Relaxed structures from a DFT study of TaF5 adsorbed on Ir(111), with a quarter layer of O in fcc hollows (2×2)

They can include metastable forms and reference structures, such as a clean host or a free molecule. Learned potentials proposed many of the starting structures, and made any amorphous part.

A slab (F5Ir64O4Ta), relaxed in r2SCAN+rVV10 with the first 32 atoms held:
74
Lattice="10.8437 0 0 -5.4218 9.3909 0 0 0 29" pbc="T T F"
Ir 0 1.565 5
Ir 2.711 1.565 5
Ir 5.422 1.565 5
Ir 8.133 1.565 5
Ir -1.355 3.913 5
Ir 1.355 3.913 5
Ir 4.066 3.913 5
Ir 6.777 3.913 5
Ir -2.711 6.261 5
Ir 0 6.261 5
Ir 2.711 6.261 5
Ir 5.422 6.261 5
Ir -4.066 8.608 5
Ir -1.355 8.608 5
Ir 1.355 8.608 5
Ir 4.066 8.608 5
Ir 1.355 0.783 7.213
Ir 4.066 0.783 7.213
Ir 6.777 0.783 7.213
Ir 9.488 0.783 7.213
Ir 0 3.13 7.213
Ir 2.711 3.13 7.213
Ir 5.422 3.13 7.213
Ir 8.133 3.13 7.213
Ir -1.355 5.478 7.213
Ir 1.355 5.478 7.213
Ir 4.066 5.478 7.213
Ir 6.777 5.478 7.213
Ir -2.711 7.826 7.213
Ir 0 7.826 7.213
Ir 2.711 7.826 7.213
Ir 5.422 7.826 7.213
Ir -1.349 2.346 9.385
Ir 1.36 2.342 9.4
Ir 4.07 2.346 9.383
Ir 6.782 2.358 9.425
Ir -2.699 4.689 9.372
Ir 0.004 4.689 9.384
Ir 2.715 4.689 9.381
Ir 5.417 4.688 9.376
Ir -4.063 7.044 9.382
Ir -1.356 7.039 9.404
Ir 1.36 7.044 9.382
Ir 4.075 7.038 9.402
Ir -5.409 9.384 9.397
Ir -2.716 9.385 9.405
Ir 0.009 9.387 9.375
Ir 2.712 9.388 9.381
Ir 0.057 1.6 11.638
Ir 2.653 1.601 11.637
Ir 5.473 1.587 11.641
Ir 8.078 1.593 11.647
Ir 1.357 3.843 11.638
Ir -1.362 3.913 11.559
Ir 4.077 3.912 11.562
Ir 6.777 3.868 11.602
Ir -2.647 6.274 11.569
Ir -0.052 6.29 11.637
Ir 2.764 6.287 11.631
Ir 5.362 6.275 11.568
Ir -1.336 8.549 11.627
Ir 4.051 8.543 11.628
Ir -4.063 8.581 11.595
Ir 1.358 8.606 11.56
O 4.059 0.776 12.84
O 9.494 0.772 12.834
O 1.358 5.479 12.831
O 6.779 5.577 12.969
F -4.073 8.208 13.805
F -2.197 6.524 14.644
F 4.907 6.509 14.645
Ta 6.777 6.508 14.879
F 6.783 4.814 15.627
F -4.07 7.47 16.453

A slab (F5Ir64O4Ta), relaxed in rev-vdW-DF2 with the first 32 atoms held:
74
Lattice="10.9141 0 0 -5.4571 9.4519 0 0 0 29.1885" pbc="T T F"
Ir 0 1.575 5.033
Ir 2.729 1.575 5.033
Ir 5.457 1.575 5.033
Ir 8.186 1.575 5.033
Ir -1.364 3.938 5.033
Ir 1.364 3.938 5.033
Ir 4.092 3.938 5.033
Ir 6.821 3.938 5.033
Ir -2.729 6.302 5.033
Ir 0 6.302 5.033
Ir 2.729 6.302 5.033
Ir 5.457 6.302 5.033
Ir -4.092 8.664 5.033
Ir -1.364 8.664 5.033
Ir 1.364 8.664 5.033
Ir 4.092 8.664 5.033
Ir 1.364 0.788 7.26
Ir 4.092 0.788 7.26
Ir 6.821 0.788 7.26
Ir 9.55 0.788 7.26
Ir 0 3.15 7.26
Ir 2.729 3.15 7.26
Ir 5.457 3.15 7.26
Ir 8.186 3.15 7.26
Ir -1.364 5.514 7.26
Ir 1.364 5.514 7.26
Ir 4.092 5.514 7.26
Ir 6.821 5.514 7.26
Ir -2.729 7.877 7.26
Ir 0 7.877 7.26
Ir 2.729 7.877 7.26
Ir 5.457 7.877 7.26
Ir 2.729 0 9.434
Ir -1.361 2.362 9.444
Ir -2.724 4.722 9.434
Ir 6.818 7.089 9.436
Ir -5.454 9.446 9.433
Ir 0.006 9.448 9.436
Ir 2.731 9.449 9.445
Ir 1.367 2.361 9.481
Ir 4.094 2.372 9.464
Ir 6.826 2.36 9.462
Ir 0.01 4.716 9.46
Ir 2.738 4.73 9.497
Ir 5.451 4.721 9.462
Ir -1.369 7.093 9.46
Ir 1.386 7.083 9.47
Ir 4.091 7.085 9.488
Ir -1.343 3.953 11.629
Ir -0.039 6.319 11.617
Ir 1.362 8.645 11.631
Ir -4.088 8.664 11.636
Ir 0.033 1.576 11.692
Ir 2.683 1.565 11.688
Ir 5.521 1.589 11.702
Ir 8.143 1.6 11.714
Ir 1.337 3.913 11.655
Ir 4.096 3.934 11.664
Ir 6.843 3.878 11.7
Ir -2.69 6.329 11.701
Ir 2.73 6.321 11.681
Ir 5.458 6.343 11.68
Ir -1.37 8.616 11.7
Ir 4.109 8.643 11.687
O 4.109 0.797 12.936
O 6.826 5.492 12.943
O 9.541 0.796 12.959
O 2.716 6.227 13.638
F 1.352 3.984 13.801
F 4.085 3.971 13.779
Ta 2.724 4.957 15.041
F 2.734 3.26 15.874
F 1.323 5.686 16.033
F 4.148 5.678 16.005

A slab (F5Ir64O4Ta), relaxed in vdW-DF2 with the first 32 atoms held:
74
Lattice="11.2731 0 0 -5.6365 9.7628 0 0 0 30.1484" pbc="T T F"
Ir 0 1.627 5.198
Ir 2.818 1.627 5.198
Ir 5.637 1.627 5.198
Ir 8.455 1.627 5.198
Ir -1.409 4.068 5.198
Ir 1.409 4.068 5.198
Ir 4.227 4.068 5.198
Ir 7.045 4.068 5.198
Ir -2.818 6.509 5.198
Ir 0 6.509 5.198
Ir 2.818 6.509 5.198
Ir 5.637 6.509 5.198
Ir -4.227 8.949 5.198
Ir -1.409 8.949 5.198
Ir 1.409 8.949 5.198
Ir 4.227 8.949 5.198
Ir 1.409 0.814 7.499
Ir 4.227 0.814 7.499
Ir 7.045 0.814 7.499
Ir 9.864 0.814 7.499
Ir 0 3.254 7.499
Ir 2.818 3.254 7.499
Ir 5.637 3.254 7.499
Ir 8.455 3.254 7.499
Ir -1.409 5.695 7.499
Ir 1.409 5.695 7.499
Ir 4.227 5.695 7.499
Ir 7.045 5.695 7.499
Ir -2.818 8.136 7.499
Ir 0 8.136 7.499
Ir 2.818 8.136 7.499
Ir 5.637 8.136 7.499
Ir 2.819 0.003 9.738
Ir -1.407 2.437 9.744
Ir -2.816 4.876 9.734
Ir 7.036 7.32 9.739
Ir -5.632 9.754 9.733
Ir 0.008 9.758 9.736
Ir 2.822 9.76 9.746
Ir 1.409 2.438 9.788
Ir 4.229 2.449 9.77
Ir 7.049 2.438 9.771
Ir 0.01 4.87 9.758
Ir 2.834 4.884 9.799
Ir 5.632 4.875 9.769
Ir -1.421 7.33 9.759
Ir 1.435 7.314 9.773
Ir 4.22 7.319 9.795
Ir 1.375 4.035 12.029
Ir -1.383 4.086 12.002
Ir 4.235 4.059 12.032
Ir -0.042 6.524 11.99
Ir -4.213 8.944 12.009
Ir 1.406 8.924 12.004
Ir 0.069 1.647 12.1
Ir 2.708 1.645 12.091
Ir 5.757 1.664 12.112
Ir 8.385 1.668 12.122
Ir 7.076 3.948 12.11
Ir 2.818 6.532 12.068
Ir -2.72 6.557 12.113
Ir 5.583 6.594 12.083
Ir -1.404 8.835 12.108
Ir 4.249 8.884 12.093
O 4.242 0.823 13.226
O 7.046 5.672 13.239
O 9.855 0.819 13.3
O 2.793 6.417 14.074
F 4.191 4.113 14.22
F 1.401 4.137 14.259
Ta 2.807 5.122 15.491
F 2.819 3.414 16.373
F 1.403 5.878 16.514
F 4.257 5.861 16.463
